Relaxed crystal structures

CuAgP4 (P21), relaxed in r2SCAN:
{"group": "P2_1", "cell": {"a": 5.983, "b": 4.935, "c": 7.697, "beta": 113.35}, "sites": [["Ag", "2a", 0.1398, 0.46, 0.1443], ["Cu", "2a", 0.8494, 0.5465, 0.3254], ["P", "2a", 0.2494, 0.7875, 0.4622], ["P", "2a", 0.7284, 0.2374, 0.0669], ["P", "2a", 0.4126, 0.0947, 0.3355], ["P", "2a", 0.594, 0.8844, 0.1713]]}

Cu3AgP8 (P1), relaxed in r2SCAN:
{"group": "P1", "cell": {"a": 5.906, "b": 4.878, "c": 7.592, "alpha": 90.69, "beta": 112.83, "gamma": 87.47}, "sites": [["Ag", "1a", 0.14, 0.46, 0.147], ["Cu", "1a", 0.8626, 0.9088, 0.833], ["Cu", "1a", 0.8325, 0.4865, 0.3131], ["Cu", "1a", 0.1491, 0.0337, 0.6706], ["P", "1a", 0.2585, 0.7724, 0.4552], ["P", "1a", 0.7589, 0.2491, 0.5419], ["P", "1a", 0.7461, 0.179, 0.0434], ["P", "1a", 0.2642, 0.722, 0.9276], ["P", "1a", 0.421, 0.0799, 0.3331], ["P", "1a", 0.6017, 0.583, 0.6663], ["P", "1a", 0.5972, 0.8528, 0.162], ["P", "1a", 0.4121, 0.3632, 0.8207]]}

CuAgP4 (Pc), relaxed in r2SCAN:
{"group": "Pc", "cell": {"a": 6.061, "b": 4.957, "c": 7.652, "beta": 112.89}, "sites": [["Ag", "2a", 0.125, 0.2036, 0.405], ["Cu", "2a", 0.8182, 0.2776, 0.5678], ["P", "2a", 0.2537, 0.5207, 0.694], ["P", "2a", 0.7255, 0.9638, 0.2922], ["P", "2a", 0.4052, 0.8456, 0.5795], ["P", "2a", 0.585, 0.6331, 0.4152]]}

CuAgP4 (Pc), relaxed in r2SCAN:
{"group": "Pc", "cell": {"a": 5.893, "b": 4.952, "c": 7.829, "beta": 111.48}, "sites": [["Ag", "2a", 0.125, 0.2174, 0.405], ["Cu", "2a", 0.8884, 0.3835, 0.6143], ["P", "2a", 0.2869, 0.5334, 0.698], ["P", "2a", 0.7569, 0.9409, 0.2662], ["P", "2a", 0.426, 0.864, 0.5725], ["P", "2a", 0.6118, 0.6472, 0.4097]]}

CuAgP4 (P-1), relaxed in r2SCAN:
{"group": "P-1", "cell": {"a": 5.979, "b": 4.926, "c": 7.705, "alpha": 90.88, "beta": 112.97, "gamma": 86.87}, "sites": [["Ag", "2i", 0.1333, 0.4773, 0.3921], ["Cu", "2i", 0.1494, 0.0642, 0.9236], ["P", "2i", 0.264, 0.8012, 0.7125], ["P", "2i", 0.2567, 0.7517, 0.1843], ["P", "2i", 0.415, 0.1079, 0.5898], ["P", "2i", 0.404, 0.3958, 0.0758]]}

CuAgP4 (P21/c), relaxed in r2SCAN:
{"group": "P2_1/n", "cell": {"a": 11.968, "b": 4.927, "c": 7.704, "beta": 113.57}, "sites": [["Ag", "4e", 0.3171, 0.4683, 0.8904], ["Cu", "4e", 0.3268, 0.0539, 0.4266], ["P", "4e", 0.3684, 0.7893, 0.2071], ["P", "4e", 0.3906, 0.7404, 0.6879], ["P", "4e", 0.4497, 0.0984, 0.0808], ["P", "4e", 0.4594, 0.3884, 0.5834]]}

Cu7AgP16 (P1), relaxed in r2SCAN:
{"group": "P1", "cell": {"a": 5.82, "b": 9.662, "c": 7.558, "alpha": 90.34, "beta": 112.65, "gamma": 89.17}, "sites": [["Ag", "1a", 0.1326, 0.2372, 0.3962], ["Cu", "1a", 0.1449, 0.7296, 0.42], ["Cu", "1a", 0.8541, 0.4745, 0.0832], ["Cu", "1a", 0.8505, 0.979, 0.0803], ["Cu", "1a", 0.8399, 0.2667, 0.5771], ["Cu", "1a", 0.854, 0.7695, 0.5786], ["Cu", "1a", 0.1403, 0.0203, 0.92], ["Cu", "1a", 0.1432, 0.5298, 0.9215], ["P", "1a", 0.245, 0.3987, 0.7057], ["P", "1a", 0.2443, 0.8882, 0.7029], ["P", "1a", 0.751, 0.1381, 0.7981], ["P", "1a", 0.7539, 0.6418, 0.7968], ["P", "1a", 0.7311, 0.1049, 0.2953], ["P", "1a", 0.7582, 0.6107, 0.301], ["P", "1a", 0.2562, 0.3753, 0.1805], ["P", "1a", 0.2413, 0.859, 0.2007], ["P", "1a", 0.4086, 0.0515, 0.5859], ["P", "1a", 0.4087, 0.5586, 0.581], ["P", "1a", 0.591, 0.3068, 0.9177], ["P", "1a", 0.5931, 0.8075, 0.9204], ["P", "1a", 0.5948, 0.444, 0.4162], ["P", "1a", 0.5857, 0.9383, 0.4182], ["P", "1a", 0.3975, 0.1938, 0.0725], ["P", "1a", 0.4111, 0.6943, 0.0824]]}
